Relaxed structures: P63/mmc AgAlO2(10-10) on I-42d CuInSe2(110)

3 cells of AgAlO2(10-10) on 2 of CuInSe2(110), with [1-210] along [1-10]; the film is strained by −4.9% and −5.0% in the plane and +2.8% along its normal. The learned potential PET-MAD placed the film on the substrate, for up to three pairs of terminations. DFT then relaxed up to 6 Å on each side of the interface, with the rest of the substrate held and the rest of the film rigid, and the same atoms of each slab alone.

The interface (48 Ag, 48 Al, 22 Cu, 22 In, 96 O and 44 Se atoms), relaxed in r2SCAN+rVV10:
280
Lattice="4.7131 6.689 0 -9.4933 6.689 0 0 0 56" pbc="T T F"
Se -6.941 7.616 6.731
Se 0.162 7.616 6.731
Se -2.388 4.078 6.898
Se -4.778 10.767 6.898
In -9.012 6.515 7.602
In -1.908 6.515 7.602
Cu -6.826 9.763 7.619
Cu 0.277 9.763 7.619
Cu -6.184 6.815 8.84
Cu 0.919 6.815 8.84
Se -5.91 4.343 8.943
Se 1.193 4.343 8.943
In -1.187 3.265 9.044
In -3.577 9.954 9.044
Se -3.761 7.378 9.175
Se 3.342 7.378 9.175
Se -7.209 7.451 10.943
Se -0.106 7.451 10.943
In -4.744 3.377 11.067
In 2.359 3.377 11.067
Cu -2.399 6.683 11.05
Cu 4.705 6.683 11.05
Se -2.302 4.273 11.201
Se -4.692 10.962 11.201
Se -1.115 0.937 12.992
Se -3.506 7.626 12.992
Cu -1.195 3.345 13.115
In -5.942 6.689 13.115
In 1.161 6.689 13.115
Cu -3.585 10.034 13.115
Se 1.099 4.08 13.239
Se -1.291 10.769 13.239
Se -2.453 4.08 15.037
Se -4.843 10.769 15.037
In 0 0 15.161
Cu -4.747 3.344 15.161
Cu 2.357 3.344 15.161
In -2.39 6.689 15.161
Se -7.057 7.626 15.284
Se 0.046 7.626 15.284
Se -5.862 4.282 17.083
Se 1.241 4.282 17.083
In -1.195 3.345 17.206
Cu -5.942 6.689 17.206
Cu 1.161 6.689 17.206
In -3.585 10.034 17.206
Se -3.648 7.424 17.33
Se 3.455 7.424 17.33
Se -7.199 7.424 19.128
Se -0.096 7.424 19.128
Cu 0 0 19.252
In -4.747 3.344 19.252
In 2.357 3.344 19.252
Cu -2.39 6.689 19.252
Se -2.31 4.282 19.376
Se -4.701 10.971 19.376
Se -1.115 0.937 21.174
Se -3.506 7.626 21.174
Cu -1.195 3.345 21.298
In -5.942 6.689 21.298
In 1.161 6.689 21.298
Cu -3.585 10.034 21.298
Se 1.099 4.08 21.421
Se -1.291 10.769 21.421
Se -4.921 10.794 23.124
Se -2.437 4.056 23.23
In -2.361 6.642 23.294
Cu 0.002 10.005 23.297
In 4.648 6.721 23.412
Se -7.12 7.697 23.375
Cu 2.259 3.442 23.457
Se 0.04 7.618 23.474
Cu -5.883 6.654 25.135
In -3.508 9.915 25.13
Se -5.824 4.269 25.214
Se 1.123 4.361 25.406
In -1.303 3.425 25.51
Cu 1.021 6.746 25.502
Se -3.63 7.344 25.467
Se 3.287 7.522 25.536
Se -7.288 7.473 26.851
Se -4.866 11.14 26.905
Cu -2.18 6.489 27.12
Cu -0.095 0.205 27.358
In -0.112 10.08 27.444
In 2.295 3.305 27.523
Se -0.103 7.485 27.52
Se -2.358 4.238 27.802
Ag -7.595 5.366 28.521
Ag -6.203 7.676 29.182
O 1.243 2.588 29.315
O -5.804 4.102 29.25
Ag -4.647 10.036 29.319
O -0.214 0.167 29.36
O 2.875 4.579 29.403
O -4.438 6.501 29.468
O -2.937 8.788 29.519
Ag 0.166 6.744 29.893
Al 0.083 1.636 30.342
Al -4.688 5.028 30.413
Al 3.207 6.092 30.359
Al -3.148 7.272 30.436
Al -1.555 9.414 30.433
Al 1.581 3.93 30.478
Ag -1.458 4.547 30.999
Ag -3.114 2.201 31.06
O -1.484 1.078 31.19
O -4.716 3.361 31.242
O 1.555 5.619 31.214
O -1.488 7.731 31.219
O 0.056 3.284 31.268
O -3.136 5.578 31.254
Ag -7.065 6.664 31.864
Ag -5.499 8.902 31.894
Ag -3.922 11.128 31.923
O 2.364 3.38 32.046
O -5.447 5.52 32.042
O 3.922 5.581 32.006
O -8.681 7.816 32
O -2.283 9.978 32.047
O -3.857 7.76 32.084
Al -0.734 0.542 32.884
Al 0.833 2.768 32.918
Al -5.468 3.877 32.923
Al 2.372 5.037 32.896
Al -3.89 6.106 32.92
Al -2.279 8.303 32.894
Ag -0.734 5.559 33.638
Ag 0.829 7.777 33.639
O -0.677 2.161 33.744
Ag -2.306 3.327 33.656
O -3.947 4.473 33.75
O 2.468 6.644 33.743
O 0.886 4.403 33.755
O -2.368 6.692 33.76
O -0.793 8.932 33.752
O -6.215 4.404 34.591
Ag -7.845 5.55 34.556
O -4.645 6.63 34.591
O -9.47 6.7 34.572
Ag -6.272 7.778 34.55
O -7.9 8.929 34.582
O -3.066 8.86 34.584
Ag -4.702 10.006 34.551
O -6.332 11.165 34.575
Al 0.067 1.65 35.442
Al 1.638 3.879 35.442
Al -4.682 4.99 35.44
Al 3.209 6.109 35.442
Al -3.111 7.22 35.44
Al -1.54 9.45 35.44
O -1.459 1.056 36.293
Ag -3.097 2.199 36.279
O 0.112 3.286 36.293
O -4.726 3.354 36.292
Ag -1.526 4.428 36.279
O 1.683 5.516 36.293
O -3.155 5.584 36.292
Ag 0.046 6.658 36.279
O -1.584 7.813 36.292
O -5.422 5.512 37.144
O -3.851 7.742 37.144
O -8.685 7.819 37.146
O -7.114 10.049 37.146
O -2.28 9.971 37.144
O -5.543 12.278 37.146
Ag -7.059 6.659 37.156
Ag -5.488 8.888 37.156
Ag -3.917 11.118 37.156
Al -0.718 0.535 37.998
Al 0.853 2.764 37.998
Al -5.467 3.875 37.995
Al 2.424 4.994 37.998
Al -3.896 6.105 37.995
Al -2.325 8.335 37.995
O -0.673 2.171 38.849
Ag -2.311 3.314 38.834
O 0.898 4.401 38.849
O -3.94 4.469 38.847
Ag -0.74 5.543 38.834
O 2.469 6.63 38.849
O -2.369 6.699 38.847
Ag 0.831 7.773 38.834
O -0.798 8.928 38.847
O -6.208 4.397 39.699
Ag -7.844 5.544 39.712
O -4.637 6.627 39.699
O -9.47 6.704 39.702
Ag -6.273 7.773 39.712
O -7.899 8.934 39.702
O -3.066 8.857 39.699
Ag -4.702 10.003 39.712
O -6.328 11.163 39.702
Al 0.067 1.65 40.553
Al 1.638 3.879 40.553
Al -4.682 4.99 40.551
Al 3.209 6.109 40.553
Al -3.111 7.22 40.551
Al -1.54 9.45 40.551
O -1.459 1.056 41.404
Ag -3.097 2.199 41.39
O 0.112 3.286 41.404
O -4.726 3.354 41.402
Ag -1.526 4.428 41.39
O 1.683 5.516 41.404
O -3.155 5.584 41.402
Ag 0.046 6.658 41.39
O -1.584 7.813 41.402
O -5.422 5.512 42.255
Ag -7.059 6.659 42.267
O -3.851 7.742 42.255
O -8.685 7.819 42.257
Ag -5.488 8.888 42.267
O -7.114 10.049 42.257
O -2.28 9.971 42.255
Ag -3.917 11.118 42.267
O -5.543 12.278 42.257
Al -0.718 0.535 43.108
Al 0.853 2.764 43.108
Al -5.467 3.875 43.106
Al 2.424 4.994 43.108
Al -3.896 6.105 43.106
Al -2.325 8.335 43.106
O -0.671 2.17 43.952
Ag -2.307 3.32 43.973
O 0.9 4.399 43.952
O -3.944 4.47 43.95
Ag -0.736 5.549 43.973
O 2.471 6.629 43.952
O -2.373 6.699 43.95
Ag 0.835 7.779 43.973
O -0.801 8.929 43.95
O -6.216 4.402 44.801
O -4.645 6.632 44.801
O -9.463 6.697 44.805
O -7.892 8.927 44.805
O -3.074 8.862 44.801
O -6.321 11.156 44.805
Ag -7.841 5.548 44.858
Ag -6.27 7.778 44.858
Ag -4.699 10.007 44.858
Al 0.08 1.64 45.648
Al 1.651 3.87 45.648
Al -4.697 5 45.645
Al 3.223 6.1 45.648
Al -3.126 7.229 45.645
Al -1.555 9.459 45.645
O -1.464 1.061 46.456
O -4.724 3.349 46.455
O 0.107 3.29 46.456
O 1.678 5.52 46.456
O -3.153 5.579 46.455
O -1.582 7.809 46.455
Ag -3.094 2.205 46.582
Ag -1.523 4.435 46.582
Ag 0.048 6.665 46.582
O 0.796 1.136 47.412
O 2.368 3.366 47.412
O -5.414 5.506 47.406
O 3.939 5.596 47.412
O -3.843 7.735 47.406
O -2.272 9.965 47.406
Ag -7.057 6.665 47.473
Ag -5.486 8.894 47.473
Ag -3.915 11.124 47.473
Al -0.853 0.63 48.167
Al 0.718 2.86 48.167
Al -5.338 3.783 48.164
Al 2.289 5.089 48.167
Al -3.767 6.012 48.164
Al -2.196 8.242 48.164
O -0.621 2.135 49.089
O 0.95 4.365 49.089
O -3.999 4.507 49.087
O 2.521 6.595 49.089
O -2.428 6.737 49.087
O -0.857 8.967 49.087
Ag -2.308 3.323 49.313
Ag -0.737 5.553 49.313
Ag 0.834 7.783 49.313

The strained slab of P63/mmc AgAlO2(10-10) alone (48 Ag, 48 Al and 96 O atoms), relaxed in r2SCAN+rVV10:
192
Lattice="4.7131 6.689 0 -9.4933 6.689 0 0 0 33.6" pbc="T T F"
Ag -7.864 5.561 6.761
Ag -6.293 7.791 6.761
Ag -4.722 10.021 6.761
O -0.055 0.061 6.981
O 1.516 2.291 6.981
O -6.181 4.371 6.979
O 3.087 4.52 6.981
O -4.61 6.601 6.979
O -3.038 8.831 6.979
Al 0.177 1.566 7.903
Al 1.748 3.796 7.903
Al -4.84 5.095 7.9
Al 3.319 6.026 7.903
Al -3.269 7.325 7.9
Al -1.698 9.554 7.9
Ag -3.117 2.215 8.573
O -4.756 3.368 8.65
Ag -1.546 4.445 8.573
Ag 0.025 6.674 8.573
O -1.614 7.827 8.65
O -1.478 1.064 8.654
O 0.093 3.293 8.654
O 1.664 5.523 8.654
O -3.185 5.597 8.65
Ag -7.078 6.674 9.482
Ag -5.507 8.904 9.482
Ag -3.936 11.133 9.482
O 0.788 1.135 9.604
O 2.359 3.365 9.604
O -5.45 5.525 9.602
O 3.93 5.595 9.604
O -3.879 7.754 9.602
O -2.308 9.984 9.602
Al -0.757 0.556 10.423
Al 0.814 2.785 10.422
Al -5.476 3.875 10.42
Al 2.385 5.015 10.422
Al -3.905 6.104 10.42
Al -2.334 8.334 10.42
Ag -2.332 3.328 11.204
Ag -0.761 5.558 11.204
Ag 0.81 7.788 11.204
O -0.703 2.186 11.261
O 0.868 4.416 11.262
O -3.958 4.473 11.258
O 2.438 6.646 11.261
O -2.387 6.703 11.258
O -0.816 8.933 11.258
O -0.004 0.025 12.115
O 1.567 2.255 12.115
O -6.227 4.405 12.113
O 3.138 4.485 12.115
Ag -7.864 5.558 12.097
O -4.656 6.634 12.113
Ag -6.292 7.788 12.097
O -3.085 8.864 12.113
Ag -4.721 10.017 12.097
Al 0.044 1.66 12.969
Al 1.615 3.889 12.969
Al -4.705 5 12.966
Al 3.186 6.119 12.969
Al -3.134 7.23 12.966
Al -1.563 9.46 12.966
O -1.482 1.066 13.82
Ag -3.12 2.209 13.805
O 0.089 3.296 13.82
O -4.749 3.364 13.818
Ag -1.549 4.439 13.805
O 1.66 5.526 13.82
O -3.178 5.594 13.818
Ag 0.023 6.668 13.805
O -1.607 7.824 13.818
O 0.785 1.14 14.673
O 2.356 3.37 14.673
O -5.445 5.522 14.67
O 3.927 5.599 14.673
Ag -7.082 6.669 14.683
O -3.874 7.752 14.67
Ag -5.511 8.898 14.683
O -2.303 9.982 14.67
Ag -3.94 11.128 14.683
Al -0.741 0.545 15.524
Al 0.83 2.775 15.524
Al -5.49 3.885 15.522
Al 2.401 5.004 15.524
Al -3.919 6.115 15.522
Al -2.348 8.345 15.522
O -0.697 2.181 16.375
Ag -2.334 3.324 16.361
O 0.875 4.411 16.375
O -3.963 4.479 16.373
Ag -0.763 5.553 16.361
O 2.446 6.641 16.375
O -2.392 6.709 16.373
Ag 0.808 7.783 16.361
O -0.821 8.938 16.373
O 0 0.025 17.228
O 1.571 2.255 17.228
O -6.231 4.407 17.226
O 3.142 4.484 17.228
Ag -7.867 5.554 17.238
O -4.66 6.637 17.226
Ag -6.296 7.783 17.238
O -3.089 8.867 17.226
Ag -4.725 10.013 17.238
Al 0.044 1.66 18.079
Al 1.615 3.889 18.079
Al -4.705 5 18.077
Al 3.186 6.119 18.079
Al -3.134 7.23 18.077
Al -1.563 9.46 18.077
O -1.482 1.066 18.93
Ag -3.12 2.209 18.916
O 0.089 3.296 18.93
O -4.749 3.364 18.929
Ag -1.549 4.439 18.916
O 1.66 5.526 18.93
O -3.178 5.594 18.929
Ag 0.023 6.668 18.916
O -1.607 7.824 18.929
O 0.785 1.14 19.783
O 2.356 3.37 19.783
O -5.445 5.522 19.781
O 3.927 5.599 19.783
Ag -7.082 6.669 19.794
O -3.874 7.752 19.781
Ag -5.511 8.898 19.794
O -2.303 9.982 19.781
Ag -3.94 11.128 19.794
Al -0.741 0.545 20.635
Al 0.83 2.775 20.635
Al -5.49 3.885 20.633
Al 2.401 5.004 20.635
Al -3.919 6.115 20.633
Al -2.348 8.345 20.633
O -0.694 2.18 21.478
Ag -2.33 3.33 21.5
O 0.877 4.409 21.478
O -3.967 4.48 21.477
Ag -0.759 5.559 21.5
O 2.448 6.639 21.478
O -2.396 6.709 21.477
Ag 0.812 7.789 21.5
O -0.825 8.939 21.477
O 0.007 0.018 22.331
O 1.578 2.248 22.331
O -6.239 4.413 22.327
O 3.149 4.477 22.331
O -4.668 6.642 22.327
O -3.097 8.872 22.327
Ag -7.864 5.558 22.384
Ag -6.293 7.788 22.384
Ag -4.722 10.017 22.384
Al 0.057 1.651 23.174
Al 1.629 3.88 23.174
Al -4.72 5.01 23.172
Al 3.199 6.11 23.174
Al -3.149 7.239 23.172
Al -1.578 9.469 23.172
O -1.487 1.071 23.983
O 0.084 3.3 23.983
O -4.747 3.36 23.981
O 1.655 5.53 23.983
O -3.176 5.589 23.981
O -1.605 7.819 23.981
Ag -3.117 2.215 24.108
Ag -1.546 4.445 24.108
Ag 0.025 6.675 24.108
O 0.773 1.146 24.939
O 2.344 3.376 24.939
O -5.437 5.516 24.933
O 3.916 5.606 24.939
O -3.866 7.745 24.933
O -2.295 9.975 24.933
Ag -7.08 6.675 25
Ag -5.509 8.905 25
Ag -3.938 11.134 25
Al -0.876 0.64 25.694
Al 0.695 2.87 25.694
Al -5.361 3.793 25.69
Al 2.267 5.099 25.694
Al -3.79 6.022 25.69
Al -2.219 8.252 25.69
O -0.644 2.145 26.616
O 0.927 4.375 26.616
O -4.022 4.517 26.613
O 2.498 6.605 26.616
O -2.451 6.747 26.613
O -0.88 8.977 26.613
Ag -2.331 3.333 26.84
Ag -0.76 5.563 26.84
Ag 0.811 7.793 26.84
